Relaxed structures from a DFT study of an adatom of O on free-standing monolayer PdSe2 (pentagonal)

They can include metastable forms and reference structures, such as a clean host or a free molecule. Learned potentials proposed many of the starting structures, and made any amorphous part.

A slab (OPd24Se48, charge +2), relaxed in r2SCAN+rVV10:
73
Lattice="16.9274 11.692 0 -16.9274 11.692 0 0 0 18" pbc="T T F"
Se -2.851 10.155 7.581
Se -1.244 13.101 7.552
Se 4.444 13.075 7.622
Se 2.81 16.001 7.564
Se 4.414 18.952 7.637
Se -6.847 7.224 7.664
Se -1.216 7.221 7.727
Se 2.822 10.136 7.659
Se -8.496 10.181 7.68
Se -6.896 13.103 7.686
Se -2.859 16.041 7.662
Se 8.488 15.99 7.693
Se 10.039 7.238 7.849
Se -14.181 10.19 7.829
Se 8.464 10.154 7.828
Se 10.108 13.07 7.814
Se -1.229 18.965 7.778
Se -2.765 4.252 7.942
Se 4.382 7.202 7.886
Se -8.529 16.026 7.866
Se 14.133 10.207 7.993
Se -12.577 13.078 8.055
Se 2.678 4.264 8.188
Se -1.078 1.431 8.341
Pd -3.449 12.39 8.341
Pd 2.208 12.39 8.341
Pd -0.628 15.311 8.35
Pd -9.074 6.532 8.402
Pd -6.269 9.472 8.398
Pd -0.637 9.493 8.38
Pd 5.02 15.313 8.37
Pd 2.213 18.206 8.408
Pd -3.438 6.539 8.487
Pd -11.918 9.456 8.48
Pd 5.014 9.464 8.524
Pd -9.084 12.382 8.522
Pd 7.856 12.394 8.509
Pd -6.277 15.312 8.498
Pd 10.681 15.317 8.548
Pd -3.443 18.239 8.526
Pd 7.821 6.555 8.636
Pd 10.674 9.466 8.613
Pd 2.157 6.599 8.688
Pd -0.6 21.121 8.71
Pd 4.961 3.604 8.813
Pd 13.532 12.411 8.8
Pd -0.601 3.725 9.03
Se -4.043 8.795 9.134
Se -0.034 11.732 9.074
Pd -14.628 12.165 9.085
Se 1.604 14.617 9.082
Se 5.621 17.543 9.129
Se -5.668 5.885 9.247
Se -9.682 8.749 9.166
Se -5.65 11.699 9.156
Se 5.607 11.723 9.2
Se -4.031 14.601 9.151
Se 7.224 14.636 9.182
Se 0.004 17.494 9.177
Se 7.221 8.802 9.343
Se 1.572 8.879 9.25
Se -5.65 17.517 9.313
Se 1.654 20.381 9.324
Se 5.607 5.871 9.431
Se -11.243 11.626 9.369
Se 11.265 11.7 9.386
Se -9.689 14.589 9.357
Se -4.052 20.432 9.382
Se -4.07 2.964 9.46
Se -0.115 6.066 9.482
Se 0.028 23.221 9.72
Se 1.534 3.533 10.187
O 2.11 1.959 10.448

A slab (OPd24Se48, charge +2), relaxed in r2SCAN+rVV10:
73
Lattice="16.9274 11.692 0 -16.9274 11.692 0 0 0 18" pbc="T T F"
Se 8.429 10.149 7.641
Se 10.065 13.087 7.598
Se 8.453 16.021 7.629
Se 10.066 7.207 7.716
Se -6.838 7.253 7.678
Se 4.385 13.087 7.723
Se -2.799 4.316 7.781
Se 4.393 7.217 7.818
Se 14.151 10.149 7.777
Se -8.471 10.187 7.773
Se -2.811 10.186 7.84
Se 2.773 10.154 7.804
Se -6.858 13.085 7.809
Se -8.49 15.989 7.81
Se 2.758 16.005 7.796
Se -1.164 1.391 7.939
Se 2.772 4.284 7.933
Se -1.197 7.256 7.856
Se -1.202 13.127 7.942
Se 4.411 18.94 7.853
Se -12.595 13.051 8.006
Se -2.791 16.031 7.963
Se -1.169 18.979 8.12
Se -14.22 10.092 8.157
Pd -9.055 6.54 8.439
Pd 10.646 9.467 8.412
Pd 7.847 12.388 8.375
Pd 10.66 15.313 8.399
Pd -3.437 6.545 8.521
Pd 7.843 6.54 8.504
Pd -6.252 9.47 8.506
Pd 5.013 9.464 8.505
Pd 13.487 12.387 8.492
Pd 5.022 15.309 8.463
Pd 2.192 6.54 8.643
Pd -11.883 9.46 8.627
Pd -0.608 9.483 8.625
Pd -9.081 12.393 8.578
Pd -3.436 12.404 8.623
Pd 2.206 12.39 8.588
Pd -6.265 15.318 8.576
Pd -0.623 3.64 8.659
Pd 5.003 3.605 8.664
Pd -0.584 15.34 8.741
Pd -3.438 18.252 8.664
Pd 2.269 18.21 8.782
Pd -14.783 12.352 8.864
Pd -0.801 21.22 8.983
Se 11.23 11.707 9.15
Se 7.262 14.614 9.135
Se -4.077 2.917 9.223
Se -5.677 5.84 9.206
Se 7.254 8.789 9.199
Se 5.647 11.708 9.196
Se 5.642 5.861 9.324
Se -9.644 8.749 9.252
Se -4.05 8.762 9.294
Se -5.668 11.686 9.328
Se -9.679 14.616 9.346
Se 5.688 17.511 9.258
Se -5.694 17.566 9.312
Se -4.092 20.512 9.267
Se -0.036 5.874 9.403
Se 1.617 8.788 9.376
Se -11.264 11.674 9.415
Se 0.008 11.698 9.404
Se -4.068 14.619 9.391
Se 1.664 14.626 9.395
Se 1.569 2.951 9.503
Se 16.792 11.774 9.625
Se 0.036 17.545 9.585
Se 2.186 20.293 9.994
O 0.583 20.716 10.402

A slab (OPd24Se48, charge +1, net moment 1 μB), relaxed in r2SCAN+rVV10:
73
Lattice="16.9274 11.692 0 -16.9274 11.692 0 0 0 18" pbc="T T F"
Se -2.849 10.16 7.576
Se -1.246 13.103 7.555
Se 4.441 13.075 7.617
Se 2.813 16.003 7.571
Se 4.41 18.951 7.645
Se -6.852 7.227 7.663
Se -1.219 7.222 7.707
Se 2.826 10.137 7.651
Se -8.496 10.18 7.687
Se -6.899 13.104 7.696
Se -2.857 16.043 7.674
Se 8.489 15.989 7.688
Se 10.039 7.238 7.846
Se -14.185 10.185 7.841
Se 8.467 10.152 7.817
Se 10.106 13.072 7.809
Se -1.23 18.966 7.793
Se -2.764 4.25 7.933
Se 4.384 7.199 7.875
Se -8.527 16.022 7.861
Se 14.14 10.206 8.003
Se -12.583 13.074 8.065
Se 2.689 4.261 8.173
Se -1.073 1.423 8.338
Pd -3.448 12.392 8.347
Pd 2.207 12.389 8.338
Pd -9.075 6.531 8.403
Pd -6.269 9.472 8.4
Pd -0.637 9.493 8.369
Pd -0.627 15.311 8.36
Pd 5.023 15.312 8.368
Pd 2.212 18.205 8.421
Pd -3.438 6.539 8.475
Pd -11.921 9.455 8.49
Pd 5.016 9.463 8.513
Pd -9.085 12.382 8.531
Pd 7.856 12.393 8.502
Pd -6.277 15.312 8.504
Pd 10.68 15.317 8.545
Pd -3.443 18.24 8.537
Pd 7.823 6.554 8.631
Pd 10.673 9.465 8.611
Pd 2.16 6.596 8.673
Pd -0.599 21.12 8.733
Pd 4.968 3.604 8.805
Pd 13.536 12.41 8.803
Pd -0.604 3.725 9.017
Se -4.042 8.793 9.128
Se -0.031 11.73 9.075
Pd -14.64 12.167 9.081
Se 1.603 14.613 9.085
Se 5.624 17.538 9.135
Se -5.664 5.884 9.242
Se -9.686 8.746 9.173
Se 1.57 8.874 9.235
Se -5.646 11.697 9.161
Se 5.61 11.719 9.194
Se -4.034 14.601 9.163
Se 7.224 14.634 9.184
Se 0.006 17.493 9.194
Se 7.219 8.801 9.337
Se -5.65 17.518 9.315
Se 1.653 20.376 9.342
Se 5.61 5.869 9.427
Se -11.241 11.625 9.378
Se 11.268 11.7 9.38
Se -9.687 14.592 9.37
Se -4.057 20.434 9.391
Se -4.072 2.965 9.454
Se -0.115 6.067 9.465
Se 0.027 23.223 9.746
Se 1.529 3.538 10.166
O 2.102 1.964 10.445

A slab (OPd24Se48, charge +1, net moment 1 μB), relaxed in r2SCAN+rVV10:
73
Lattice="16.9274 11.692 0 -16.9274 11.692 0 0 0 18" pbc="T T F"
Se 8.43 10.147 7.641
Se 10.062 13.088 7.605
Se 8.454 16.018 7.631
Se 10.065 7.209 7.716
Se -6.843 7.254 7.678
Se 4.386 13.084 7.714
Se -2.801 4.319 7.77
Se 4.391 7.218 7.799
Se -1.201 7.255 7.836
Se -8.469 10.185 7.758
Se -2.811 10.188 7.828
Se 2.778 10.154 7.787
Se 14.15 10.15 7.781
Se -6.862 13.088 7.802
Se -8.487 15.989 7.798
Se 2.759 16.002 7.783
Se 4.41 18.935 7.835
Se -1.168 1.391 7.918
Se 2.776 4.285 7.908
Se -1.205 13.128 7.926
Se -12.598 13.049 7.983
Se -2.789 16.035 7.952
Se -14.218 10.093 8.134
Se -1.171 18.983 8.108
Pd -9.057 6.54 8.437
Pd 10.644 9.467 8.418
Pd 7.846 12.387 8.379
Pd 10.66 15.313 8.402
Pd -3.437 6.547 8.515
Pd 7.842 6.539 8.498
Pd -6.253 9.472 8.5
Pd 5.014 9.463 8.495
Pd 13.488 12.388 8.49
Pd 5.02 15.307 8.456
Pd -0.624 3.64 8.639
Pd 5.003 3.604 8.641
Pd 2.192 6.54 8.62
Pd -11.883 9.458 8.605
Pd -0.609 9.481 8.607
Pd -9.082 12.392 8.567
Pd -3.436 12.406 8.613
Pd 2.206 12.389 8.575
Pd -6.265 15.318 8.569
Pd -0.585 15.34 8.729
Pd -3.437 18.253 8.661
Pd -14.784 12.352 8.84
Pd 2.266 18.208 8.759
Pd -0.802 21.223 8.982
Se 7.256 14.613 9.14
Se -4.076 2.92 9.22
Se -5.673 5.842 9.205
Se -9.647 8.751 9.248
Se 7.249 8.786 9.2
Se 5.647 11.705 9.194
Se 11.235 11.706 9.153
Se 5.686 17.509 9.249
Se 5.64 5.858 9.308
Se -4.052 8.765 9.287
Se -5.665 11.687 9.318
Se -9.684 14.616 9.336
Se -5.69 17.563 9.308
Se -4.097 20.511 9.272
Se -0.032 5.874 9.385
Se 1.614 8.785 9.356
Se -11.266 11.671 9.397
Se 0.01 11.696 9.389
Se -4.069 14.621 9.385
Se 1.66 14.622 9.381
Se 1.569 2.95 9.477
Se 16.793 11.781 9.613
Se 0.038 17.547 9.576
Se 2.189 20.289 9.966
O 0.591 20.719 10.395

A slab (OPd24Se48), relaxed in r2SCAN+rVV10:
73
Lattice="16.9274 11.692 0 -16.9274 11.692 0 0 0 18" pbc="T T F"
Se 8.43 10.14 7.624
Se 10.061 13.09 7.597
Se 8.455 16.019 7.615
Se 10.063 7.208 7.73
Se -6.843 7.262 7.694
Se 4.376 13.078 7.71
Se -2.797 4.33 7.784
Se 4.385 7.213 7.806
Se -8.464 10.184 7.762
Se 2.775 10.152 7.805
Se 14.156 10.154 7.799
Se -6.86 13.091 7.836
Se -8.482 15.983 7.808
Se 2.753 15.998 7.792
Se 4.402 18.931 7.82
Se -1.17 1.396 7.914
Se 2.776 4.285 7.92
Se -1.202 7.258 7.866
Se -2.81 10.194 7.878
Se -12.602 13.048 7.977
Se -1.21 13.126 7.964
Se -2.787 16.036 7.993
Se -14.216 10.093 8.116
Se -1.172 18.982 8.12
Pd -9.06 6.54 8.43
Pd 10.642 9.467 8.418
Pd 7.845 12.385 8.361
Pd 5.018 15.304 8.444
Pd 10.658 15.314 8.394
Pd -3.437 6.549 8.544
Pd 7.842 6.536 8.504
Pd -6.255 9.473 8.528
Pd 5.014 9.46 8.493
Pd 13.489 12.393 8.496
Pd 5.003 3.602 8.643
Pd 2.191 6.538 8.639
Pd -11.884 9.455 8.587
Pd -0.609 9.482 8.65
Pd -9.083 12.391 8.576
Pd 2.204 12.386 8.592
Pd -6.266 15.319 8.602
Pd -0.626 3.641 8.655
Pd -3.437 12.408 8.667
Pd -3.435 18.255 8.692
Pd -14.787 12.349 8.833
Pd -0.585 15.338 8.766
Pd 2.26 18.206 8.756
Pd -0.802 21.226 9
Se 11.237 11.707 9.144
Se 7.253 14.611 9.128
Se -4.083 2.924 9.224
Se -5.675 5.837 9.212
Se 7.249 8.788 9.202
Se 5.652 11.701 9.186
Se 5.683 17.506 9.234
Se 5.642 5.853 9.315
Se -9.653 8.75 9.252
Se -4.061 8.764 9.328
Se -5.689 17.568 9.33
Se -4.105 20.518 9.287
Se -0.029 5.874 9.419
Se 1.616 8.78 9.379
Se -11.269 11.663 9.388
Se -5.668 11.686 9.355
Se 0.016 11.699 9.435
Se -9.688 14.614 9.352
Se -4.075 14.627 9.432
Se 1.661 14.617 9.399
Se 1.565 2.941 9.482
Se -0.134 0.097 9.62
Se 0.042 17.552 9.603
Se 2.195 20.289 9.953
O 0.604 20.726 10.403

A slab (OPd24Se48), relaxed in r2SCAN+rVV10:
73
Lattice="16.9274 11.692 0 -16.9274 11.692 0 0 0 18" pbc="T T F"
Se -1.25 13.107 7.532
Se 2.818 16.007 7.545
Se 2.835 10.131 7.635
Se -2.848 10.161 7.56
Se 4.444 13.068 7.589
Se 4.403 18.956 7.629
Se -6.853 7.232 7.659
Se -1.216 7.216 7.7
Se -8.494 10.182 7.686
Se -6.908 13.112 7.71
Se 8.495 15.984 7.671
Se -2.858 16.052 7.676
Se 8.473 10.144 7.824
Se 10.11 13.069 7.824
Se -1.236 18.974 7.799
Se -2.759 4.246 7.948
Se 4.392 7.185 7.885
Se 10.037 7.239 7.87
Se -14.19 10.187 7.86
Se -8.529 16.015 7.88
Se 14.149 10.213 8.038
Se -12.594 13.072 8.096
Se 2.703 4.258 8.195
Pd -3.446 12.393 8.336
Pd 2.21 12.386 8.308
Pd -0.627 15.313 8.345
Pd 5.025 15.309 8.338
Se -1.062 1.41 8.358
Pd -9.075 6.528 8.386
Pd -6.268 9.474 8.397
Pd -0.636 9.492 8.352
Pd 2.211 18.204 8.407
Pd -3.435 6.539 8.472
Pd -11.922 9.457 8.492
Pd 5.019 9.458 8.507
Pd -9.087 12.381 8.544
Pd 7.858 12.39 8.5
Pd -6.277 15.313 8.521
Pd 10.68 15.317 8.548
Pd 10.675 9.463 8.632
Pd -3.442 18.243 8.555
Pd 2.164 6.594 8.682
Pd 7.824 6.551 8.654
Pd 4.978 3.603 8.827
Pd 13.542 12.413 8.839
Pd -0.598 21.119 8.768
Pd -0.605 3.724 9.033
Se 1.605 14.61 9.05
Se -4.039 8.796 9.118
Se -0.026 11.732 9.051
Pd -14.655 12.17 9.091
Se 5.624 17.533 9.11
Se -5.661 5.886 9.234
Se -9.69 8.74 9.167
Se 1.569 8.874 9.218
Se -5.64 11.696 9.155
Se 5.611 11.718 9.178
Se -4.031 14.601 9.166
Se 7.221 14.635 9.173
Se 0.009 17.492 9.193
Se -5.645 17.515 9.332
Se 7.215 8.801 9.352
Se -11.239 11.619 9.397
Se 11.273 11.698 9.397
Se -9.681 14.587 9.411
Se -4.058 20.436 9.421
Se 1.652 20.362 9.351
Se -4.077 2.971 9.47
Se 5.616 5.867 9.459
Se -0.111 6.07 9.471
Se 0.031 23.219 9.805
Se 1.521 3.538 10.178
O 2.089 1.964 10.468

A slab (OPd24Se48), relaxed in r2SCAN+rVV10:
73
Lattice="16.9274 11.692 0 -16.9274 11.692 0 0 0 18" pbc="T T F"
Se -2.789 4.352 7.477
Se -1.208 1.384 7.618
Se 2.808 4.318 7.64
Se -6.876 7.239 7.638
Se 4.419 7.243 7.645
Se 10.061 7.239 7.648
Se -1.21 7.261 7.575
Se 14.094 10.137 7.642
Se -8.479 10.164 7.648
Se -2.83 10.175 7.604
Se 2.811 10.166 7.637
Se 8.448 10.158 7.636
Se -12.512 13.09 7.65
Se -6.869 13.085 7.641
Se -1.221 13.093 7.632
Se 4.416 13.091 7.636
Se 10.061 13.09 7.62
Se -8.479 16.01 7.645
Se -2.836 16.009 7.644
Se 2.802 16.014 7.642
Se 8.414 16.022 7.628
Se 4.414 18.937 7.647
Se -14.12 10.169 7.652
Se -1.224 18.927 7.654
Pd -0.619 3.629 8.349
Pd -3.431 6.548 8.304
Pd 5.022 3.626 8.407
Pd 7.844 6.547 8.405
Pd -9.092 6.553 8.412
Pd 2.198 6.551 8.388
Pd -11.905 9.473 8.409
Pd -6.257 9.467 8.385
Pd -0.617 9.478 8.372
Pd 5.025 9.473 8.401
Pd 10.663 9.47 8.405
Pd -14.729 12.399 8.409
Pd -9.084 12.394 8.406
Pd -3.438 12.394 8.387
Pd 2.202 12.394 8.397
Pd 7.846 12.392 8.387
Pd 13.509 12.373 8.398
Pd -6.263 15.313 8.403
Pd -0.62 15.317 8.404
Pd 5.016 15.318 8.403
Pd 10.641 15.338 8.375
Pd -3.443 18.234 8.411
Pd 2.2 18.241 8.408
Pd -0.618 21.158 8.408
Se -4.079 2.923 8.99
Se -5.629 5.861 9.139
Se -0.03 5.86 9.11
Se -4.032 8.764 9.109
Se 1.59 8.778 9.148
Se -0.016 0.01 9.162
Se 1.581 2.94 9.156
Se 5.628 5.855 9.166
Se -9.69 8.781 9.173
Se 7.239 8.777 9.163
Se -11.299 11.702 9.168
Se -5.648 11.692 9.15
Se -0.015 11.701 9.152
Se 5.633 11.704 9.153
Se 11.274 11.702 9.151
Se -9.689 14.623 9.166
Se -4.047 14.618 9.16
Se 1.595 14.622 9.162
Se 7.231 14.621 9.153
Se -5.658 17.54 9.168
Se -0.012 17.542 9.174
Se 5.619 17.549 9.17
Se -4.05 20.461 9.172
Se 1.597 20.471 9.171
O -3.678 3.345 10.523

A slab (OPd24Se48, charge +1, net moment 1 μB), relaxed in HSE06:
73
Lattice="17.0428 11.6918 0 -17.0428 11.6918 0 0 0 17" pbc="T T F"
Se -2.861 10.159 7.09
Se -1.264 13.1 7.063
Se 4.454 13.078 7.124
Se 2.84 16.009 7.1
Se -6.912 7.222 7.185
Se -1.248 7.226 7.226
Se 2.85 10.143 7.157
Se -8.549 10.171 7.204
Se -6.956 13.093 7.191
Se -2.867 16.037 7.165
Se 8.55 15.988 7.204
Se 4.437 18.946 7.179
Se 10.092 7.238 7.328
Se 8.528 10.152 7.297
Se 10.154 13.079 7.305
Se -8.58 16.016 7.34
Se -1.247 18.958 7.291
Se 4.394 7.205 7.361
Se -14.253 10.198 7.377
Se -2.78 4.255 7.46
Se 14.219 10.189 7.497
Se -12.658 13.053 7.607
Se 2.72 4.265 7.689
Pd -3.474 12.395 7.83
Pd 2.218 12.394 7.827
Pd -0.636 15.313 7.845
Se -1.119 1.436 7.875
Pd -9.138 6.53 7.907
Pd -6.314 9.472 7.893
Pd -0.644 9.497 7.864
Pd 5.054 15.314 7.867
Pd 2.226 18.214 7.922
Pd -3.47 6.543 7.976
Pd -11.993 9.454 8.007
Pd 5.048 9.467 7.983
Pd -9.142 12.381 8.022
Pd 7.903 12.394 7.974
Pd -6.325 15.31 7.962
Pd 10.746 15.319 8.04
Pd -3.47 18.238 8.009
Pd 7.872 6.556 8.085
Pd 10.736 9.466 8.076
Pd 2.171 6.6 8.156
Pd -0.622 21.12 8.201
Pd 5.004 3.603 8.291
Pd 13.609 12.404 8.278
Pd -0.612 3.742 8.522
Se -0.024 11.737 8.548
Se -4.084 8.802 8.603
Se -5.677 11.703 8.62
Pd -14.729 12.181 8.615
Se -4.081 14.61 8.614
Se 1.595 14.618 8.557
Se 5.675 17.537 8.627
Se -5.699 5.888 8.724
Se -9.756 8.748 8.664
Se 1.572 8.88 8.698
Se 5.656 11.722 8.651
Se 7.262 14.632 8.655
Se -5.686 17.519 8.749
Se 0.012 17.499 8.66
Se 7.26 8.805 8.778
Se 11.337 11.703 8.829
Se -9.758 14.602 8.821
Se -4.111 20.43 8.845
Se 1.633 20.395 8.804
Se -4.116 2.96 8.928
Se 5.656 5.878 8.86
Se -0.105 6.079 8.943
Se -11.287 11.621 8.88
Se 0.021 23.226 9.179
Se 1.539 3.568 9.641
O 2.068 1.994 9.937

A slab (OPd24Se48), relaxed in HSE06:
73
Lattice="17.0428 11.6918 0 -17.0428 11.6918 0 0 0 17" pbc="T T F"
Se 8.499 10.142 7.137
Se 10.117 13.087 7.131
Se 8.517 16.011 7.147
Se 10.119 7.213 7.225
Se -6.909 7.25 7.193
Se 4.407 13.082 7.203
Se -2.82 4.318 7.266
Se -1.229 7.247 7.3
Se 4.408 7.211 7.264
Se 14.249 10.15 7.317
Se -8.522 10.176 7.257
Se -2.83 10.189 7.302
Se 2.811 10.153 7.25
Se -6.928 13.088 7.293
Se -8.536 15.984 7.279
Se 2.795 16.002 7.288
Se -1.2 1.385 7.412
Se 2.805 4.275 7.384
Se -1.234 13.129 7.388
Se 4.432 18.926 7.372
Se -12.698 13.038 7.475
Se -2.808 16.041 7.452
Se -1.206 18.986 7.622
Se -14.285 10.084 7.651
Pd -9.122 6.538 7.937
Pd 5.045 9.459 7.943
Pd 10.712 9.469 7.914
Pd 7.896 12.384 7.863
Pd 5.055 15.304 7.942
Pd 10.73 15.315 7.896
Pd -3.462 6.549 7.987
Pd 7.89 6.538 7.963
Pd -6.3 9.473 7.976
Pd -0.62 9.48 8.046
Pd -9.148 12.393 8.039
Pd 2.216 12.386 8.021
Pd 13.573 12.393 7.989
Pd -6.314 15.317 8.041
Pd -0.635 3.64 8.103
Pd 5.034 3.6 8.095
Pd 2.204 6.537 8.06
Pd -11.957 9.457 8.102
Pd -3.463 12.408 8.073
Pd -0.599 15.338 8.194
Pd -3.468 18.254 8.163
Pd -14.889 12.352 8.32
Pd 2.276 18.201 8.251
Pd -0.814 21.23 8.507
Se 5.688 11.697 8.638
Se 11.322 11.708 8.631
Se 7.29 14.61 8.616
Se -4.115 2.933 8.69
Se -5.696 5.848 8.668
Se 5.68 5.856 8.736
Se -9.717 8.757 8.731
Se -4.09 8.776 8.73
Se 7.277 8.786 8.651
Se 5.738 17.501 8.732
Se -0.022 5.882 8.816
Se 1.605 8.783 8.763
Se -5.693 11.693 8.759
Se 0.013 11.699 8.81
Se -9.764 14.623 8.784
Se -4.112 14.624 8.835
Se 1.644 14.612 8.817
Se -5.725 17.561 8.768
Se -4.144 20.514 8.758
Se 1.562 2.95 8.911
Se -11.334 11.678 8.854
Se 0.038 17.544 9.042
Se -0.128 0.11 9.09
Se 2.194 20.285 9.442
O 0.612 20.729 9.869

A slab (OPd24Se48), relaxed in HSE06:
73
Lattice="17.0428 11.6918 0 -17.0428 11.6918 0 0 0 17" pbc="T T F"
Se -2.859 10.163 7.076
Se -1.269 13.106 7.055
Se 4.459 13.069 7.115
Se 2.844 16.007 7.071
Se -6.913 7.229 7.17
Se -1.239 7.219 7.218
Se 2.859 10.135 7.16
Se -8.546 10.18 7.193
Se -6.965 13.111 7.218
Se -2.871 16.049 7.196
Se 8.556 15.983 7.185
Se 4.421 18.952 7.154
Se 8.534 10.143 7.343
Se 10.164 13.068 7.342
Se -1.261 18.971 7.314
Se 4.409 7.19 7.399
Se 10.093 7.241 7.385
Se -14.272 10.188 7.377
Se -8.578 16.015 7.39
Se -2.778 4.25 7.463
Se 14.239 10.209 7.559
Se -12.683 13.063 7.621
Se 2.732 4.264 7.713
Pd -0.644 9.496 7.849
Pd -3.473 12.396 7.831
Pd 2.221 12.39 7.812
Pd -0.635 15.316 7.845
Pd 5.056 15.311 7.839
Se -1.099 1.408 7.867
Pd -9.139 6.531 7.877
Pd -6.314 9.476 7.882
Pd 2.221 18.208 7.906
Pd -3.464 6.542 7.963
Pd -12.002 9.458 7.988
Pd 5.05 9.462 8.005
Pd -9.149 12.382 8.032
Pd 7.908 12.393 7.996
Pd -6.323 15.315 8.011
Pd 10.748 15.319 8.041
Pd 7.875 6.554 8.144
Pd 10.742 9.465 8.13
Pd -3.471 18.244 8.052
Pd 2.177 6.599 8.175
Pd 5.013 3.605 8.317
Pd 13.623 12.414 8.336
Pd -0.612 21.122 8.256
Pd -0.618 3.73 8.524
Se -0.021 11.736 8.531
Se 1.6 14.617 8.531
Se -9.764 8.747 8.637
Se -4.083 8.802 8.585
Se -5.674 11.701 8.619
Pd -14.759 12.176 8.596
Se -4.075 14.606 8.639
Se 7.261 14.64 8.647
Se 5.673 17.538 8.587
Se -5.694 5.891 8.703
Se 1.566 8.878 8.693
Se 5.657 11.723 8.657
Se 0.012 17.501 8.667
Se 7.252 8.805 8.826
Se -5.681 17.521 8.803
Se 1.642 20.374 8.818
Se -4.118 2.977 8.942
Se 5.661 5.873 8.925
Se -0.102 6.072 8.943
Se -11.3 11.62 8.873
Se 11.352 11.704 8.875
Se -9.759 14.592 8.876
Se -4.102 20.439 8.9
Se 0.028 23.227 9.271
Se 1.518 3.549 9.645
O 2.056 1.978 9.945

A slab (OPd24Se48, charge +2), relaxed in HSE06:
73
Lattice="17.0428 11.6918 0 -17.0428 11.6918 0 0 0 17" pbc="T T F"
Se -2.863 10.151 7.093
Se -1.262 13.097 7.072
Se 4.462 13.085 7.145
Se 2.837 16.005 7.099
Se -6.906 7.219 7.184
Se -1.242 7.225 7.229
Se 2.851 10.143 7.167
Se -8.547 10.181 7.213
Se -6.95 13.094 7.196
Se -2.869 16.031 7.168
Se 8.552 15.997 7.216
Se 4.439 18.955 7.181
Se 10.096 7.235 7.346
Se 8.527 10.159 7.331
Se 10.161 13.069 7.31
Se -1.245 18.956 7.288
Se -2.781 4.252 7.438
Se 4.402 7.214 7.383
Se -14.251 10.199 7.357
Se -8.578 16.028 7.375
Se 14.222 10.19 7.491
Se -12.651 13.068 7.601
Se 2.713 4.267 7.696
Se -1.118 1.435 7.84
Pd -3.474 12.39 7.829
Pd 2.221 12.396 7.839
Pd -0.635 15.31 7.844
Pd -9.135 6.536 7.911
Pd -6.312 9.472 7.895
Pd -0.642 9.495 7.865
Pd 5.053 15.321 7.881
Pd 2.227 18.215 7.917
Pd -3.466 6.539 7.97
Pd -11.991 9.46 8.001
Pd 5.048 9.473 8.009
Pd -9.139 12.385 8.031
Pd 7.907 12.399 7.995
Pd -6.321 15.311 7.978
Pd 10.752 15.316 8.035
Pd -3.468 18.235 8.006
Pd 7.874 6.561 8.116
Pd 10.741 9.467 8.094
Pd 2.173 6.602 8.163
Pd -0.614 21.123 8.181
Pd 5 3.61 8.31
Pd 13.611 12.405 8.269
Pd -0.612 3.733 8.505
Se -0.025 11.731 8.545
Se -4.081 8.794 8.603
Se -5.678 11.702 8.63
Pd -14.727 12.176 8.604
Se -4.072 14.603 8.615
Se 1.598 14.623 8.569
Se 0.01 17.496 8.645
Se 5.672 17.55 8.626
Se -5.695 5.884 8.723
Se -9.751 8.755 8.661
Se 1.573 8.883 8.71
Se 5.656 11.731 8.673
Se 7.266 14.64 8.653
Se 7.263 8.809 8.801
Se 11.341 11.706 8.846
Se -9.763 14.602 8.825
Se -5.682 17.52 8.77
Se -4.096 20.427 8.84
Se 1.643 20.403 8.795
Se -4.104 2.96 8.918
Se 5.651 5.887 8.883
Se -0.105 6.067 8.933
Se -11.295 11.628 8.874
Se 0.016 23.229 9.158
Se 1.53 3.553 9.647
O 2.07 1.981 9.928

A slab (OPd24Se48, charge -1, net moment 1 μB), relaxed in r2SCAN+rVV10:
73
Lattice="16.9274 11.692 0 -16.9274 11.692 0 0 0 18" pbc="T T F"
Se -2.749 4.388 7.43
Se -1.243 1.421 7.617
Se -1.193 7.276 7.592
Se 2.813 4.315 7.696
Se -6.877 7.245 7.687
Se 4.428 7.246 7.706
Se 14.106 10.106 7.703
Se -14.12 10.161 7.73
Se -8.484 10.172 7.748
Se -2.826 10.184 7.682
Se 2.814 10.18 7.712
Se 8.465 10.158 7.744
Se -12.505 13.092 7.723
Se -1.218 13.099 7.746
Se 4.412 13.096 7.732
Se 10.076 13.062 7.696
Se 2.789 16.022 7.742
Se 8.391 16.033 7.66
Se 4.408 18.938 7.749
Se 10.065 7.23 7.761
Se -6.866 13.088 7.754
Se -8.472 16.008 7.761
Se -2.832 16.004 7.772
Se -1.228 18.913 7.764
Pd -3.414 6.565 8.315
Pd -0.607 3.644 8.364
Pd 2.201 6.55 8.433
Pd -0.609 9.48 8.432
Pd -14.731 12.4 8.45
Pd 10.635 15.336 8.399
Pd 5.021 3.629 8.487
Pd 7.842 6.543 8.505
Pd -9.098 6.556 8.469
Pd -11.906 9.476 8.5
Pd -6.258 9.465 8.459
Pd 5.024 9.475 8.475
Pd 10.679 9.46 8.51
Pd -9.083 12.399 8.512
Pd -3.434 12.392 8.491
Pd 2.202 12.399 8.495
Pd 7.845 12.403 8.466
Pd 13.505 12.353 8.474
Pd -6.26 15.312 8.526
Pd -0.615 15.316 8.53
Pd 5.008 15.325 8.491
Pd -3.443 18.225 8.535
Pd 2.196 18.248 8.52
Pd -0.609 21.146 8.475
Se -4.066 2.944 9.032
Se -5.601 5.853 9.15
Se -0.034 5.876 9.146
Se -0.036 0.029 9.155
Se 1.569 2.936 9.199
Se 5.617 5.861 9.245
Se -4.03 8.753 9.165
Se 1.59 8.768 9.205
Se 7.231 8.775 9.249
Se -5.643 11.68 9.246
Se -0.01 11.693 9.249
Se 5.633 11.703 9.239
Se 7.236 14.639 9.203
Se -9.69 8.778 9.263
Se -11.304 11.705 9.253
Se 11.261 11.704 9.259
Se -9.698 14.626 9.27
Se -4.045 14.609 9.281
Se 1.604 14.622 9.273
Se -5.66 17.541 9.292
Se -0.009 17.544 9.298
Se 5.627 17.553 9.263
Se -4.029 20.463 9.264
Se 1.603 20.484 9.274
O -3.708 3.411 10.57
